Relaxed surfaces of CrNaTe2 (P-3m1)

Miller indices refer to the conventional cell with roughly a = 4.0 Å, c = 7.4 Å. A slab's termination, or an adsorbate's site, needn't be the most stable one. Unless it was free, the lattice is the bulk crystal's, which may come from another functional.

A (01-12) slab (10 Cr, 10 Na and 20 Te atoms), relaxed in r2SCAN:
40
Lattice="4.0803 0 0 0 20.3492 0 0 0 25.3419" pbc="T T F"
Te 2.04 1.834 7.414
Te 2.04 12.008 7.414
Na 2.04 5.112 7.672
Te 2.04 8.314 7.681
Na 2.04 15.287 7.672
Te 2.04 18.489 7.681
Cr 0 0 7.777
Cr 0 10.175 7.777
Te 0 4.337 9.944
Te 0 14.511 9.944
Na 0 7.574 10.03
Na 0 17.748 10.03
Cr 2.04 2.457 10.142
Cr 2.04 12.631 10.142
Te 0 0.616 10.382
Te 0 10.791 10.382
Te 2.04 6.784 12.475
Te 2.04 16.959 12.475
Cr 0 4.909 12.671
Na 2.04 9.996 12.671
Cr 0 15.083 12.671
Na 2.04 20.171 12.671
Te 2.04 3.033 12.867
Te 2.04 13.208 12.867
Te 0 9.201 14.96
Te 0 19.376 14.96
Cr 2.04 7.361 15.2
Cr 2.04 17.536 15.2
Na 0 2.244 15.312
Na 0 12.418 15.312
Te 0 5.481 15.398
Te 0 15.656 15.398
Cr 0 9.817 17.565
Cr 0 19.992 17.565
Te 2.04 1.504 17.661
Na 2.04 4.706 17.67
Te 2.04 11.678 17.661
Na 2.04 14.88 17.67
Te 2.04 7.984 17.928
Te 2.04 18.159 17.928

A (01-11) slab (16 Cr, 16 Na and 32 Te atoms), relaxed in r2SCAN:
64
Lattice="8.1605 0 0 0 16.2559 0 0 0 27.5488" pbc="T T F"
Na 0.005 3.451 7.721
Na 6.115 11.579 7.721
Te 0.001 6.375 8.536
Te 6.12 14.503 8.535
Te 4.08 6.385 8.558
Te 2.04 14.513 8.558
Cr 2.058 8.077 9.18
Cr 6.104 8.068 9.218
Cr 0.016 16.196 9.218
Cr 4.063 16.205 9.18
Te 2.046 1.806 9.406
Te 6.113 1.812 9.374
Te 0.007 9.94 9.374
Te 4.074 9.934 9.406
Na 6.061 4.839 10.458
Na 2.099 4.853 10.467
Na 0.06 12.967 10.458
Na 4.021 12.981 10.467
Te 2.043 7.847 11.847
Te 4.077 15.974 11.847
Te 6.116 7.84 11.872
Te 0.004 15.968 11.872
Cr 6.127 1.549 12.191
Cr 2.035 1.551 12.215
Cr 4.086 9.679 12.215
Cr 8.154 9.677 12.191
Te -0.001 3.389 12.578
Te 4.081 3.388 12.599
Te 2.039 11.516 12.599
Te 6.121 11.517 12.578
Na -0.001 6.363 13.765
Na 4.08 6.373 13.784
Na 2.041 14.501 13.784
Na 6.121 14.491 13.765
Te 6.12 1.221 14.95
Te 0.001 9.349 14.95
Te 2.041 1.219 14.971
Te 4.08 9.347 14.971
Cr 0.005 3.058 15.334
Cr 6.115 11.186 15.334
Cr 4.073 3.06 15.358
Cr 2.047 11.188 15.358
Te 2.036 4.896 15.677
Te 6.123 4.89 15.702
Te 4.084 13.024 15.677
Te 8.157 13.018 15.702
Na 1.981 7.897 17.091
Na 6.179 7.884 17.082
Na 4.14 16.025 17.091
Na 8.102 16.012 17.082
Te 8.154 2.803 18.143
Te 6.127 10.931 18.143
Te 4.088 2.797 18.174
Te 2.033 10.925 18.174
Cr 2.024 4.669 18.331
Cr 4.097 12.797 18.331
Cr 6.138 4.66 18.369
Cr 8.143 12.788 18.369
Te 0 6.351 18.991
Te 4.081 6.361 19.013
Te 2.04 14.489 19.013
Te 6.12 14.479 18.991
Na 2.035 1.158 19.828
Na 4.085 9.286 19.828

A (10-10) slab (6 Cr, 6 Na and 12 Te atoms), relaxed in r2SCAN:
24
Lattice="4.0803 0 0 0 14.6393 0 0 0 24.243" pbc="T T F"
Te 0 5.882 7.47
Te 0 13.202 7.47
Na 2.04 3.703 8.476
Na 2.04 11.023 8.476
Cr 2.04 7.141 8.736
Cr 2.04 14.461 8.736
Te 0 1.47 9.705
Te 0 8.789 9.705
Te 2.04 5.801 11.044
Te 2.04 13.121 11.044
Cr 0 0 12.121
Na 0 3.66 12.121
Cr 0 7.32 12.121
Na 0 10.979 12.121
Te 2.04 1.518 13.199
Te 2.04 8.838 13.199
Te 0 5.85 14.538
Te 0 13.17 14.538
Cr 2.04 0.179 15.507
Cr 2.04 7.498 15.507
Na 2.04 3.617 15.767
Na 2.04 10.936 15.767
Te 0 1.437 16.773
Te 0 8.757 16.773

A (01-13) slab (24 Cr, 24 Na and 48 Te atoms), relaxed in r2SCAN:
96
Lattice="8.1605 0 0 0 25.7647 0 0 0 26.8666" pbc="T T F"
Na 8.157 1.624 7.496
Na 6.121 14.506 7.496
Te 2.039 11.642 7.911
Te 6.12 11.58 7.881
Te -0.001 24.463 7.881
Te 4.08 24.525 7.911
Cr 0.019 9.935 8.648
Cr 4.061 9.935 8.647
Cr 2.059 22.818 8.647
Cr 6.101 22.817 8.648
Te 2.04 8.102 8.931
Te 6.119 8.09 8.929
Te 0 20.973 8.928
Te 4.079 20.984 8.931
Na 2.063 5.092 9.585
Na 6.097 5.091 9.578
Na 0.024 17.973 9.579
Na 4.057 17.975 9.585
Te 2.047 1.861 9.801
Te 6.113 1.86 9.803
Te 0.007 14.743 9.802
Te 4.073 14.743 9.801
Cr -0.001 0.03 10.399
Cr 4.08 0.041 10.367
Cr 2.04 12.923 10.367
Cr 6.12 12.912 10.399
Te 0.009 11.166 11.025
Te 4.071 11.166 11.024
Te 2.049 24.049 11.024
Te 6.111 24.048 11.025
Na 4.083 7.925 11.381
Na 8.157 7.921 11.379
Na 2.037 20.807 11.381
Na 6.123 20.804 11.379
Te 4.082 4.719 11.911
Te 8.158 4.722 11.9
Te 2.038 17.602 11.911
Te 6.122 17.604 11.9
Cr 2.034 2.9 12.396
Cr 6.126 2.898 12.399
Cr 4.086 15.782 12.396
Cr 8.155 15.781 12.399
Te 0 1.107 12.95
Te 4.079 1.112 12.943
Te 2.04 13.994 12.943
Te 6.12 13.989 12.95
Na 2.04 10.803 13.433
Na 6.12 10.803 13.433
Na 0 23.685 13.433
Na 4.08 23.685 13.433
Te 2.041 7.612 13.923
Te 6.12 7.616 13.917
Te 0.001 20.499 13.917
Te 4.08 20.494 13.923
Cr 4.086 5.824 14.47
Cr 8.155 5.825 14.468
Cr 2.034 18.706 14.47
Cr 6.126 18.707 14.468
Te 2.038 4.004 14.956
Te 6.123 4.002 14.966
Te 4.082 16.886 14.956
Te 8.158 16.884 14.966
Na 2.037 0.799 15.486
Na 6.123 0.802 15.488
Na 4.083 13.681 15.486
Na 8.158 13.684 15.488
Te 0.009 10.44 15.842
Te 4.072 10.439 15.842
Te 2.049 23.322 15.842
Te 6.112 23.322 15.842
Cr 2.04 8.682 16.5
Cr 6.121 8.694 16.468
Cr 0 21.576 16.468
Cr 4.081 21.565 16.5
Te 0.008 6.863 17.064
Te 4.073 6.862 17.066
Te 2.048 19.745 17.066
Te 6.113 19.745 17.064
Na 0.024 3.633 17.288
Na 4.057 3.631 17.281
Na 2.063 16.513 17.282
Na 6.096 16.515 17.288
Te 0.001 0.633 17.938
Te 4.08 0.621 17.936
Te 2.041 13.504 17.936
Te 6.12 13.515 17.938
Cr 0.02 11.671 18.218
Cr 4.061 11.671 18.22
Cr 2.06 24.553 18.22
Cr 6.102 24.553 18.218
Te 2.04 9.963 18.956
Te 6.121 10.025 18.986
Te 4.081 22.846 18.956
Te 0 22.908 18.986
Na 6.124 7.099 19.37
Na 0 19.982 19.37
